Relaxed structures from a DFT study of W at the coincidence interface of Cu(111) with β-Si3N4(0001)

They can include metastable forms and reference structures, such as a clean host or a free molecule. Learned potentials proposed many of the starting structures, and made any amorphous part.

A periodic cell (Cu59N32Si24W), relaxed in r2SCAN with the first 23 atoms held:
116
Lattice="7.5849 0 0 -3.7924 6.5687 0 0 0 25.8632" pbc="T T T"
N 2.398 0.211 22.353
N 6.218 1.977 22.353
Si 0.215 2.674 22.405
N 0.006 4.386 22.438
N 2.779 4.402 22.353
Si -1.581 5.061 22.405
Si 1.384 5.423 22.405
Si 2.376 1.151 23.797
Si 5.415 1.488 23.797
N 1.024 2.183 23.835
N 3.799 2.197 23.798
Si 3.604 3.951 23.797
N -2.411 4.607 23.835
N 1.406 6.37 23.835
Cu 0.073 2.855 25.473
Cu -1.353 5.094 25.473
Cu 1.299 5.21 25.473
Cu 3.699 0.677 25.832
Cu 5.165 2.87 25.832
Cu 2.532 3.043 25.832
Cu 1.276 0.68 25.851
Cu 6.373 0.77 25.851
Cu 3.747 5.14 25.851
Cu 0.01 4.397 1.665
Cu 5.058 0.008 1.946
Cu 1.272 2.219 1.942
Cu -2.502 4.394 1.938
Cu 0.007 0.016 1.999
Cu -1.208 2.227 1.957
Cu 3.801 2.209 1.974
Cu 2.499 4.425 1.956
Cu -1.26 6.537 1.958
Cu 0.015 1.496 4.01
Cu 2.535 1.474 3.995
Cu 5.076 1.49 3.999
Cu -1.235 3.693 3.964
Cu 1.252 3.691 3.963
Cu 3.801 3.689 3.99
Cu 0.011 5.848 3.972
Cu -2.514 5.861 4.014
Cu 2.53 5.867 4.017
Cu 0.006 2.968 6.049
Cu 2.533 2.96 6.01
Cu 5.072 2.973 6.038
Cu 1.273 0.772 6.06
Cu 3.804 0.764 6.051
Cu 6.333 0.771 6.054
Cu -1.251 5.15 6.061
Cu 1.265 5.154 6.057
Cu 3.807 5.152 6.056
Cu 0.016 0.046 8.111
Cu 2.532 0.054 8.134
Cu 5.076 0.061 8.114
Cu -1.266 2.241 8.098
Cu 1.284 2.245 8.078
Cu 3.797 2.249 8.081
Cu -2.522 4.438 8.122
Cu 0.007 4.43 8.12
Cu 2.549 4.418 8.072
Cu 0.016 1.554 10.118
Cu 1.276 3.708 10.127
Cu 2.536 5.835 10.144
Cu 2.54 1.549 10.17
Cu 5.036 1.546 10.183
Cu -1.247 3.732 10.158
Cu 3.804 3.709 10.168
Cu -2.504 5.912 10.235
Cu 0.039 5.891 10.157
Cu 3.725 0.707 12.215
W 6.296 0.789 12.188
Cu 1.212 0.935 12.237
Cu 2.482 3.044 12.212
Cu 5.143 3.117 12.226
Cu 3.908 5.186 12.253
N 0.007 4.392 13.492
N 2.432 0.165 13.638
Si 0.298 2.675 13.615
Si -1.637 5.009 13.601
Si 1.37 5.519 13.601
N 6.201 2.035 13.701
N 2.706 4.396 13.669
N 3.769 2.201 15.02
Si 2.4 1.14 15.073
Si 5.339 1.516 15.142
N 1.006 2.168 15.123
Si 3.572 3.922 15.086
N -2.42 4.602 15.123
N 1.381 6.374 15.148
N -0.004 4.38 16.533
N 2.386 0.222 16.552
N 6.191 1.973 16.573
Si 0.192 2.668 16.566
N 2.784 4.396 16.563
Si -1.587 5.069 16.561
Si 1.382 5.408 16.573
Si 2.404 1.163 18.005
Si 5.373 1.506 18.025
N 1.001 2.175 18.016
N 3.79 2.193 18
Si 3.595 3.91 18.011
N -2.411 4.616 18.019
N 1.406 6.354 18.027
N 2.386 0.221 19.46
N 6.208 1.963 19.468
Si 0.203 2.67 19.476
N 0.002 4.383 19.476
N 2.789 4.399 19.465
Si -1.582 5.067 19.474
Si 1.386 5.412 19.48
Si 2.407 1.168 20.91
Si 5.379 1.505 20.916
N 1.01 2.184 20.926
N 3.796 2.195 20.933
Si 3.603 3.911 20.913
N -2.404 4.615 20.927
N 1.407 6.356 20.928

A periodic cell (Cu59N32Si24W), relaxed in r2SCAN with the first 23 atoms held:
116
Lattice="7.5849 0 0 -3.7924 6.5687 0 0 0 25.8632" pbc="T T T"
N 2.398 0.211 22.353
N 6.218 1.977 22.353
Si 0.215 2.674 22.405
N 0.006 4.386 22.438
N 2.779 4.402 22.353
Si -1.581 5.061 22.405
Si 1.384 5.423 22.405
Si 2.376 1.151 23.797
Si 5.415 1.488 23.797
N 1.024 2.183 23.835
N 3.799 2.197 23.798
Si 3.604 3.951 23.797
N -2.411 4.607 23.835
N 1.406 6.37 23.835
Cu 0.073 2.855 25.473
Cu -1.353 5.094 25.473
Cu 1.299 5.21 25.473
Cu 3.699 0.677 25.832
Cu 5.165 2.87 25.832
Cu 2.532 3.043 25.832
Cu 1.276 0.68 25.851
Cu 6.373 0.77 25.851
Cu 3.747 5.14 25.851
Cu -0.016 4.389 1.671
Cu 5.031 0 1.947
Cu 1.237 2.217 1.937
Cu 5.049 4.384 1.95
Cu 7.572 0.009 2.002
Cu -1.24 2.215 1.968
Cu 3.778 2.201 1.978
Cu 2.472 4.418 1.958
Cu -1.284 6.528 1.956
Cu -0.04 1.482 4.02
Cu 2.477 1.465 3.982
Cu 5.023 1.474 4.011
Cu -1.292 3.677 3.978
Cu 1.199 3.675 3.97
Cu 3.743 3.673 4.01
Cu -2.566 5.847 4.023
Cu -0.041 5.834 3.976
Cu 2.479 5.856 4.015
Cu 3.722 0.751 6.038
Cu 2.454 2.933 6.037
Cu 1.192 0.753 6.063
Cu 6.26 0.751 6.073
Cu -0.067 2.944 6.069
Cu 4.998 2.947 6.061
Cu -1.327 5.128 6.067
Cu 1.193 5.129 6.058
Cu 3.729 5.136 6.066
Cu 2.43 0.044 8.111
Cu 4.968 0.041 8.096
Cu 1.175 2.206 8.119
Cu 3.707 2.218 8.103
Cu 6.236 2.217 8.144
Cu -0.091 4.399 8.118
Cu 2.452 4.389 8.102
Cu 4.965 4.414 8.124
Cu 7.492 0.028 8.158
Cu -0.15 5.851 10.116
Cu 2.437 1.515 10.201
Cu 4.931 1.52 10.213
Cu -1.37 3.702 10.168
Cu 1.128 3.655 10.164
Cu 3.714 3.666 10.213
Cu -2.617 5.884 10.198
Cu -0.104 1.518 10.257
W 2.359 5.853 10.281
Cu 3.776 0.587 12.213
Cu 2.365 3.028 12.223
Cu 6.227 0.663 12.293
Cu 1.171 0.874 12.251
Cu 5.159 2.979 12.275
Cu 3.966 5.096 12.254
N 0.025 4.409 13.516
N 2.43 0.166 13.638
Si 0.305 2.687 13.641
Si -1.619 5.012 13.628
Si 1.405 5.489 13.609
N 6.271 2.064 13.683
N 2.734 4.375 13.666
N 3.819 2.189 14.998
Si 2.436 1.147 15.073
Si 5.419 1.532 15.089
N 1.054 2.186 15.136
Si 3.596 3.904 15.086
N -2.406 4.603 15.135
N 1.432 6.38 15.116
N 0.02 4.388 16.529
N 2.413 0.226 16.552
N 6.223 1.972 16.565
Si 0.22 2.673 16.568
N 2.803 4.392 16.557
Si -1.565 5.074 16.566
Si 1.408 5.416 16.555
Si 2.424 1.167 18.005
Si 5.394 1.51 18.009
N 1.022 2.181 18.023
N 3.81 2.197 17.995
Si 3.61 3.912 18.008
N -2.396 4.622 18.019
N 1.424 6.357 18.014
N 2.4 0.224 19.461
N 6.218 1.963 19.464
Si 0.213 2.672 19.475
N 0.012 4.386 19.475
N 2.8 4.402 19.461
Si -1.571 5.071 19.475
Si 1.397 5.416 19.471
Si 2.413 1.17 20.91
Si 5.385 1.506 20.91
N 1.014 2.185 20.929
N 3.802 2.197 20.934
Si 3.607 3.914 20.91
N -2.399 4.617 20.927
N 1.412 6.356 20.925

A periodic cell (Cu59N32Si24W), relaxed in r2SCAN with the first 23 atoms held:
116
Lattice="7.5849 0 0 -3.7924 6.5687 0 0 0 25.8632" pbc="T T T"
N 2.398 0.211 22.353
N 6.218 1.977 22.353
Si 0.215 2.674 22.405
N 0.006 4.386 22.438
N 2.779 4.402 22.353
Si -1.581 5.061 22.405
Si 1.384 5.423 22.405
Si 2.376 1.151 23.797
Si 5.415 1.488 23.797
N 1.024 2.183 23.835
N 3.799 2.197 23.798
Si 3.604 3.951 23.797
N -2.411 4.607 23.835
N 1.406 6.37 23.835
Cu 0.073 2.855 25.473
Cu -1.353 5.094 25.473
Cu 1.299 5.21 25.473
Cu 3.699 0.677 25.832
Cu 5.165 2.87 25.832
Cu 2.532 3.043 25.832
Cu 1.276 0.68 25.851
Cu 6.373 0.77 25.851
Cu 3.747 5.14 25.851
Cu -0.005 4.391 1.667
Cu 5.038 0.003 1.947
Cu 1.251 2.216 1.94
Cu -2.529 4.388 1.942
Cu -0.005 0.012 2.005
Cu -1.228 2.215 1.959
Cu 3.786 2.202 1.975
Cu 2.481 4.42 1.96
Cu -1.276 6.531 1.96
Cu -1.272 3.682 3.946
Cu -0.021 1.488 4.019
Cu 2.499 1.471 3.994
Cu 5.044 1.483 4.008
Cu 1.22 3.681 3.969
Cu 3.762 3.679 4.005
Cu -0.019 5.839 3.976
Cu -2.551 5.852 4.021
Cu 2.496 5.863 4.024
Cu 3.759 0.748 6.037
Cu -0.054 2.96 6.042
Cu 2.48 2.95 6.042
Cu 5.028 2.959 6.042
Cu -1.302 5.123 6.041
Cu 1.216 0.757 6.056
Cu 6.285 0.759 6.084
Cu 1.225 5.134 6.071
Cu 3.753 5.142 6.082
Cu 2.459 0.018 8.077
Cu 5.014 0.037 8.129
Cu 1.18 2.23 8.076
Cu 3.755 2.226 8.079
Cu 6.264 2.222 8.141
Cu -0.059 4.417 8.112
Cu 2.489 4.42 8.141
Cu 4.999 4.422 8.124
Cu 7.527 0.033 8.168
Cu 1.167 3.734 10.149
Cu -0.058 5.878 10.136
Cu -0.087 1.527 10.247
Cu 4.999 1.488 10.216
W 2.459 1.557 10.169
Cu -1.314 3.716 10.169
Cu 3.786 3.706 10.217
Cu -2.554 5.881 10.256
Cu 2.462 5.852 10.254
Cu 3.741 0.652 12.244
Cu 2.414 3.034 12.232
Cu 6.205 0.62 12.255
Cu 1.176 0.876 12.287
Cu 5.13 2.989 12.268
Cu 3.925 5.122 12.267
N 0.023 4.403 13.496
Si 0.297 2.691 13.646
Si -1.629 4.986 13.621
Si 1.393 5.502 13.622
N 2.416 0.138 13.669
N 6.27 2.051 13.654
N 2.715 4.386 13.682
N 3.813 2.186 14.991
Si 2.433 1.139 15.084
Si 5.416 1.531 15.079
N 1.051 2.185 15.133
Si 3.585 3.904 15.09
N -2.409 4.586 15.135
N 1.42 6.384 15.131
N 0.017 4.388 16.526
N 2.404 0.221 16.56
N 6.22 1.972 16.558
Si 0.216 2.673 16.569
N 2.798 4.39 16.562
Si -1.571 5.068 16.564
Si 1.404 5.417 16.562
Si 2.42 1.165 18.009
Si 5.392 1.51 18.006
N 1.019 2.181 18.022
N 3.807 2.194 17.992
Si 3.608 3.91 18.011
N -2.398 4.617 18.02
N 1.423 6.358 18.018
N 2.397 0.223 19.463
N 6.216 1.964 19.462
Si 0.211 2.672 19.476
N 0.011 4.386 19.474
N 2.798 4.401 19.463
Si -1.573 5.069 19.476
Si 1.396 5.416 19.474
Si 2.412 1.17 20.912
Si 5.385 1.506 20.91
N 1.013 2.185 20.928
N 3.801 2.196 20.932
Si 3.607 3.913 20.912
N -2.4 4.616 20.927
N 1.412 6.356 20.926

A periodic cell (Cu59N32Si24W, net moment 0.8 μB), relaxed in r2SCAN with the first 23 atoms held:
116
Lattice="7.5849 0 0 -3.7924 6.5687 0 0 0 25.8632" pbc="T T T"
N 2.398 0.211 22.353
N 6.218 1.977 22.353
Si 0.215 2.674 22.405
N 0.006 4.386 22.438
N 2.779 4.402 22.353
Si -1.581 5.061 22.405
Si 1.384 5.423 22.405
Si 2.376 1.151 23.797
Si 5.415 1.488 23.797
N 1.024 2.183 23.835
N 3.799 2.197 23.798
Si 3.604 3.951 23.797
N -2.411 4.607 23.835
N 1.406 6.37 23.835
Cu 0.073 2.855 25.473
Cu -1.353 5.094 25.473
Cu 1.299 5.21 25.473
Cu 3.699 0.677 25.832
Cu 5.165 2.87 25.832
Cu 2.532 3.043 25.832
Cu 1.276 0.68 25.851
Cu 6.373 0.77 25.851
Cu 3.747 5.14 25.851
Cu 0.019 4.375 1.668
Cu 1.282 2.195 1.947
Cu -2.494 4.371 1.942
Cu 1.273 6.554 1.942
Cu -1.201 2.203 1.958
Cu 3.808 2.184 1.974
Cu 2.511 4.402 1.966
Cu -1.251 6.512 1.956
Cu -3.777 6.567 2.002
Cu 2.549 1.433 4.002
Cu 5.091 1.449 4.002
Cu 0.029 1.454 4.025
Cu -1.221 3.644 3.965
Cu 1.271 3.642 3.97
Cu 3.814 3.643 3.997
Cu -2.502 5.821 4.012
Cu 0.03 5.802 3.963
Cu 2.545 5.829 4.021
Cu 3.828 0.697 6.044
Cu 2.551 2.898 6.035
Cu -1.228 5.081 6.028
Cu 1.287 0.705 6.069
Cu 6.351 0.71 6.077
Cu 0.028 2.902 6.068
Cu 5.094 2.906 6.051
Cu 1.291 5.087 6.054
Cu 3.824 5.094 6.061
Cu 1.299 2.15 8.106
Cu -1.228 2.151 8.149
Cu 3.831 2.152 8.078
Cu -2.482 4.365 8.094
Cu 0.033 4.358 8.1
Cu 2.574 4.357 8.099
Cu -1.231 6.526 8.086
Cu 1.313 6.532 8.131
Cu -3.767 6.54 8.159
Cu 2.576 1.389 10.122
Cu 1.282 3.625 10.113
Cu 3.875 3.609 10.118
Cu 5.08 1.411 10.191
Cu -1.214 3.633 10.156
Cu -2.468 5.814 10.182
Cu 0.044 5.79 10.152
Cu 0.04 1.453 10.266
Cu 2.552 5.761 10.272
W 2.473 2.99 12.147
Cu 6.286 0.574 12.246
Cu 1.257 0.724 12.244
Cu 3.815 0.681 12.238
Cu 5.151 2.873 12.249
Cu 4.047 5.053 12.204
N -0.008 4.404 13.527
Si 0.321 2.681 13.639
N 2.674 4.366 13.627
Si -1.634 5.044 13.618
Si 1.315 5.549 13.594
N 2.494 0.175 13.703
N 6.309 2.012 13.651
N 3.82 2.215 14.991
Si 2.439 1.163 15.11
Si 5.431 1.539 15.068
Si 3.578 3.924 15.09
N -2.438 4.636 15.119
N 1.424 6.389 15.124
N 1.051 2.19 15.156
N 0 4.397 16.524
N 2.413 0.234 16.572
N 6.211 1.984 16.557
Si 0.21 2.682 16.574
N 2.782 4.402 16.552
Si -1.583 5.085 16.561
Si 1.386 5.429 16.558
Si 2.414 1.176 18.019
Si 5.384 1.519 18.005
N 1.012 2.191 18.028
N 3.799 2.206 17.99
Si 3.597 3.92 18.006
N -2.411 4.631 18.014
N 1.416 6.366 18.016
N 2.392 0.228 19.465
N 6.209 1.971 19.461
Si 0.204 2.678 19.48
N 0.004 4.392 19.471
N 2.791 4.407 19.46
Si -1.58 5.075 19.474
Si 1.389 5.423 19.473
Si 2.409 1.173 20.915
Si 5.381 1.509 20.912
N 1.01 2.188 20.928
N 3.797 2.2 20.93
Si 3.603 3.916 20.91
N -2.403 4.619 20.924
N 1.409 6.359 20.926

A periodic cell (Cu59N32Si24W), relaxed in r2SCAN with the first 23 atoms held:
116
Lattice="7.5849 0 0 -3.7924 6.5687 0 0 0 25.8632" pbc="T T T"
N 2.398 0.211 22.353
N 6.218 1.977 22.353
Si 0.215 2.674 22.405
N 0.006 4.386 22.438
N 2.779 4.402 22.353
Si -1.581 5.061 22.405
Si 1.384 5.423 22.405
Si 2.376 1.151 23.797
Si 5.415 1.488 23.797
N 1.024 2.183 23.835
N 3.799 2.197 23.798
Si 3.604 3.951 23.797
N -2.411 4.607 23.835
N 1.406 6.37 23.835
Cu 0.073 2.855 25.473
Cu -1.353 5.094 25.473
Cu 1.299 5.21 25.473
Cu 3.699 0.677 25.832
Cu 5.165 2.87 25.832
Cu 2.532 3.043 25.832
Cu 1.276 0.68 25.851
Cu 6.373 0.77 25.851
Cu 3.747 5.14 25.851
Cu -0.003 4.367 1.673
Cu 1.252 6.542 1.946
Cu -1.226 2.196 1.972
Cu 1.258 2.189 1.951
Cu 3.787 2.178 1.982
Cu -2.518 4.36 1.953
Cu 2.492 4.396 1.969
Cu -1.271 6.506 1.962
Cu 3.789 6.561 2.007
Cu -0.013 1.439 4.034
Cu 2.507 1.423 4.017
Cu 5.047 1.428 4.009
Cu -1.264 3.633 3.988
Cu 1.229 3.631 3.977
Cu 3.769 3.628 4.018
Cu -2.542 5.804 4.025
Cu -0.014 5.788 3.981
Cu 2.504 5.813 4.032
Cu 1.232 0.691 6.089
Cu 3.768 0.682 6.064
Cu 6.294 0.685 6.081
Cu -0.021 2.882 6.077
Cu 2.49 2.882 6.071
Cu 5.033 2.884 6.055
Cu -1.288 5.064 6.072
Cu 1.236 5.064 6.081
Cu 3.76 5.065 6.086
Cu 3.765 2.137 8.11
Cu 6.272 2.119 8.119
Cu -0.026 4.313 8.139
Cu 5.01 4.328 8.121
Cu -1.305 6.509 8.125
Cu 1.234 6.516 8.142
Cu 3.747 6.494 8.142
Cu 1.229 2.137 8.176
Cu 2.477 4.308 8.206
Cu -1.339 3.602 10.139
Cu -0.105 1.344 10.189
Cu 2.55 1.384 10.179
Cu 5.001 1.404 10.21
Cu 3.764 3.585 10.237
Cu -2.541 5.793 10.223
Cu -0.035 5.755 10.164
Cu 2.441 5.739 10.286
W 1.161 3.497 10.405
Cu 3.796 0.593 12.229
Cu 6.252 0.608 12.247
Cu 1.198 0.948 12.204
Cu 5.193 2.977 12.233
Cu 3.962 5.119 12.243
Cu 2.591 2.941 12.392
N 0.011 4.409 13.462
N 2.418 0.178 13.632
N 6.261 2.037 13.648
Si 0.286 2.681 13.599
Si -1.641 5.029 13.595
Si 1.369 5.514 13.623
N 2.735 4.454 13.684
N 3.797 2.22 14.966
Si 2.42 1.158 15.063
Si 5.4 1.548 15.071
N 1.037 2.201 15.107
Si 3.593 3.944 15.09
N -2.399 4.609 15.119
N 1.394 6.401 15.127
N 2.402 0.241 16.543
N 6.209 1.985 16.548
Si 0.209 2.684 16.549
N 0.015 4.4 16.515
N 2.8 4.417 16.559
Si -1.568 5.087 16.553
Si 1.398 5.432 16.559
Si 2.415 1.179 17.998
Si 5.387 1.522 18.001
N 1.011 2.191 18.008
N 3.803 2.209 17.982
Si 3.608 3.926 18.006
N -2.396 4.631 18.01
N 1.417 6.37 18.016
N 2.395 0.233 19.454
N 6.213 1.972 19.458
Si 0.209 2.679 19.469
N 0.011 4.393 19.468
N 2.799 4.41 19.459
Si -1.573 5.079 19.47
Si 1.395 5.424 19.471
Si 2.41 1.173 20.909
Si 5.384 1.51 20.909
N 1.011 2.188 20.923
N 3.8 2.2 20.928
Si 3.607 3.918 20.91
N -2.399 4.622 20.922
N 1.411 6.36 20.926

A periodic cell (Cu60N32Si24W), relaxed in r2SCAN with the first 23 atoms held:
117
Lattice="7.5849 0 0 -3.7924 6.5687 0 0 0 25.8632" pbc="T T T"
N 2.398 0.211 22.353
N 6.218 1.977 22.353
Si 0.215 2.674 22.405
N 0.006 4.386 22.438
N 2.779 4.402 22.353
Si -1.581 5.061 22.405
Si 1.384 5.423 22.405
Si 2.376 1.151 23.797
Si 5.415 1.488 23.797
N 1.024 2.183 23.835
N 3.799 2.197 23.798
Si 3.604 3.951 23.797
N -2.411 4.607 23.835
N 1.406 6.37 23.835
Cu 0.073 2.855 25.473
Cu -1.353 5.094 25.473
Cu 1.299 5.21 25.473
Cu 3.699 0.677 25.832
Cu 5.165 2.87 25.832
Cu 2.532 3.043 25.832
Cu 1.276 0.68 25.851
Cu 6.373 0.77 25.851
Cu 3.747 5.14 25.851
Cu 0.006 4.386 1.662
Cu 1.265 2.209 1.932
Cu -2.508 4.385 1.932
Cu 1.261 6.564 1.933
Cu 0.006 0.007 1.996
Cu -1.212 2.217 1.955
Cu 3.798 2.197 1.964
Cu 2.494 4.417 1.954
Cu -1.264 6.526 1.954
Cu 0.008 1.477 4.007
Cu 2.526 1.46 3.98
Cu 5.069 1.47 3.98
Cu -1.246 3.674 3.954
Cu 1.245 3.666 3.951
Cu 3.789 3.668 3.979
Cu -2.523 5.84 4.006
Cu 0.006 5.825 3.954
Cu 2.521 5.85 4.006
Cu 1.267 0.74 6.04
Cu 3.8 0.734 6.014
Cu 6.321 0.744 6.041
Cu -0.002 2.94 6.039
Cu 2.52 2.927 6.013
Cu 5.058 2.939 6.013
Cu -1.256 5.118 6.038
Cu 1.257 5.112 6.038
Cu 3.789 5.118 6.039
Cu -0.004 0.012 8.081
Cu 2.541 0.025 8.082
Cu 5.067 0.011 8.076
Cu 1.254 2.192 8.076
Cu 3.79 2.2 8.061
Cu 6.298 2.21 8.082
Cu -2.537 4.403 8.075
Cu -0.005 4.392 8.104
Cu 2.527 4.371 8.082
Cu -0.085 1.49 10.118
Cu 2.526 1.513 10.133
Cu 5.016 1.456 10.136
Cu 1.23 3.637 10.126
Cu 3.82 3.64 10.133
Cu -1.279 3.7 10.124
Cu 0.03 5.842 10.124
Cu 2.548 5.773 10.119
Cu -2.48 5.915 10.116
Cu 6.134 0.521 12.104
Cu 1.165 1.012 12.102
Cu 4.077 5.068 12.103
Cu 3.688 0.642 12.183
Cu 5.196 2.893 12.183
Cu 2.493 3.069 12.182
Si 0.336 2.667 13.523
N 0.004 4.39 13.55
Si -1.655 4.962 13.521
Si 1.329 5.539 13.523
N 2.305 0.136 13.712
N 6.327 1.942 13.713
N 2.754 4.521 13.713
W 0.002 0.01 14.203
N 3.796 2.199 15.007
Si 2.46 1.121 15.104
Si 5.397 1.582 15.105
N 0.964 2.024 15.121
Si 3.531 3.894 15.104
N -2.525 4.739 15.12
N 1.571 6.403 15.122
N 0.004 4.388 16.474
N 2.463 0.221 16.581
N 6.176 2.033 16.582
Si 0.196 2.668 16.568
N 2.75 4.342 16.582
Si -1.582 5.082 16.567
Si 1.398 5.415 16.568
Si 2.417 1.17 18.031
Si 5.377 1.517 18.032
N 1.002 2.169 18.01
N 3.797 2.198 18.004
Si 3.596 3.907 18.031
N -2.416 4.634 18.01
N 1.427 6.361 18.011
N 0.005 4.387 19.443
N 2.392 0.224 19.467
N 6.21 1.967 19.468
Si 0.204 2.671 19.48
N 2.791 4.402 19.468
Si -1.58 5.072 19.479
Si 1.391 5.417 19.48
Si 2.41 1.171 20.925
Si 5.381 1.508 20.926
N 1.012 2.188 20.918
N 3.798 2.197 20.921
Si 3.603 3.913 20.925
N -2.401 4.614 20.918
N 1.405 6.357 20.919

A slab (Cu59N32Si24W), relaxed in r2SCAN with the first 23 atoms held:
116
Lattice="7.5849 0 0 -3.7924 6.5687 0 0 0 37.65" pbc="T T F"
N 2.398 0.211 15.464
N 6.218 1.977 15.464
Si 0.215 2.674 15.516
N 0.006 4.386 15.549
N 2.779 4.402 15.464
Si -1.581 5.061 15.516
Si 1.384 5.423 15.516
Si 2.376 1.151 16.909
Si 5.415 1.488 16.909
N 1.024 2.183 16.947
N 3.798 2.197 16.91
Si 3.604 3.951 16.909
N -2.411 4.607 16.947
N 1.406 6.37 16.947
Cu 0.073 2.856 18.585
Cu -1.353 5.094 18.585
Cu 1.298 5.21 18.585
Cu 3.698 0.677 18.944
Cu 5.165 2.87 18.944
Cu 2.532 3.043 18.944
Cu 1.276 0.68 18.962
Cu 6.373 0.77 18.962
Cu 3.747 5.14 18.962
N 0.006 4.386 6.497
N 2.367 0.26 6.713
N 6.191 1.925 6.713
N 2.837 4.404 6.713
Si -0.025 2.709 6.967
Si 1.474 5.197 6.967
Si -1.43 5.251 6.967
Si 2.404 1.184 8.117
Si 5.373 1.495 8.117
Si 3.619 3.911 8.117
N 3.799 2.196 8.158
N 1.031 2.269 8.219
N -2.34 4.557 8.219
N 1.327 6.332 8.219
N 2.35 0.248 9.641
N 6.21 1.916 9.641
N 0.006 4.386 9.646
N 2.835 4.425 9.641
Si 0.184 2.659 9.695
Si -1.579 5.095 9.695
Si 1.413 5.404 9.695
Si 2.412 1.17 11.101
Si 5.381 1.509 11.101
N 1.014 2.193 11.132
N 3.798 2.196 11.112
Si 3.603 3.91 11.101
N -2.397 4.61 11.132
N 1.402 6.355 11.132
N 2.387 0.225 12.564
N 6.211 1.96 12.563
Si 0.203 2.672 12.588
N 0.006 4.386 12.59
N 2.797 4.404 12.564
Si -1.577 5.072 12.588
Si 1.392 5.414 12.588
Si 2.409 1.169 14.017
Si 5.383 1.508 14.017
N 1.011 2.185 14.038
N 3.798 2.197 14.043
Si 3.603 3.913 14.017
N -2.403 4.617 14.038
N 1.41 6.357 14.038
Cu 0.003 4.388 20.649
Cu 5.047 0.001 20.929
Cu -1.218 2.215 20.938
Cu 1.263 2.211 20.925
Cu -2.52 4.386 20.925
Cu 2.491 4.417 20.941
Cu -1.268 6.529 20.94
Cu 0.004 0.01 20.984
Cu 3.797 2.2 20.958
Cu -1.253 3.676 22.941
Cu -0.004 1.484 23.009
Cu 2.518 1.465 22.982
Cu 5.064 1.479 22.993
Cu 1.24 3.675 22.956
Cu 3.778 3.676 22.991
Cu -2.533 5.849 23.011
Cu -0.005 5.837 22.963
Cu 2.515 5.857 23.007
Cu 3.786 0.746 25.03
Cu 2.507 2.941 25.032
Cu -0.016 2.953 25.046
Cu 5.051 2.953 25.031
Cu -1.274 5.12 25.047
Cu 6.312 0.747 25.073
Cu 1.245 0.751 25.059
Cu 1.244 5.129 25.052
Cu 3.781 5.137 25.074
Cu 2.511 0.021 27.098
Cu 5.037 0.018 27.119
Cu -1.275 2.218 27.105
Cu 1.242 2.216 27.107
Cu 3.787 2.218 27.084
Cu -2.54 4.407 27.115
Cu -0.017 4.402 27.135
Cu 2.503 4.407 27.107
Cu -0.015 0.026 27.161
Cu 5.076 1.465 29.149
Cu 3.764 3.716 29.149
Cu -0.029 1.528 29.221
Cu -1.284 3.675 29.201
Cu 1.215 3.692 29.219
Cu -2.522 5.833 29.22
Cu -0.024 5.824 29.213
Cu 2.48 5.849 29.184
W 2.523 1.488 29.264
Cu 4.928 2.883 31.125
Cu 6.278 0.719 31.169
Cu 3.716 5.128 31.168
Cu 1.198 0.716 31.264
Cu 3.761 0.714 31.272
Cu 2.469 2.939 31.278
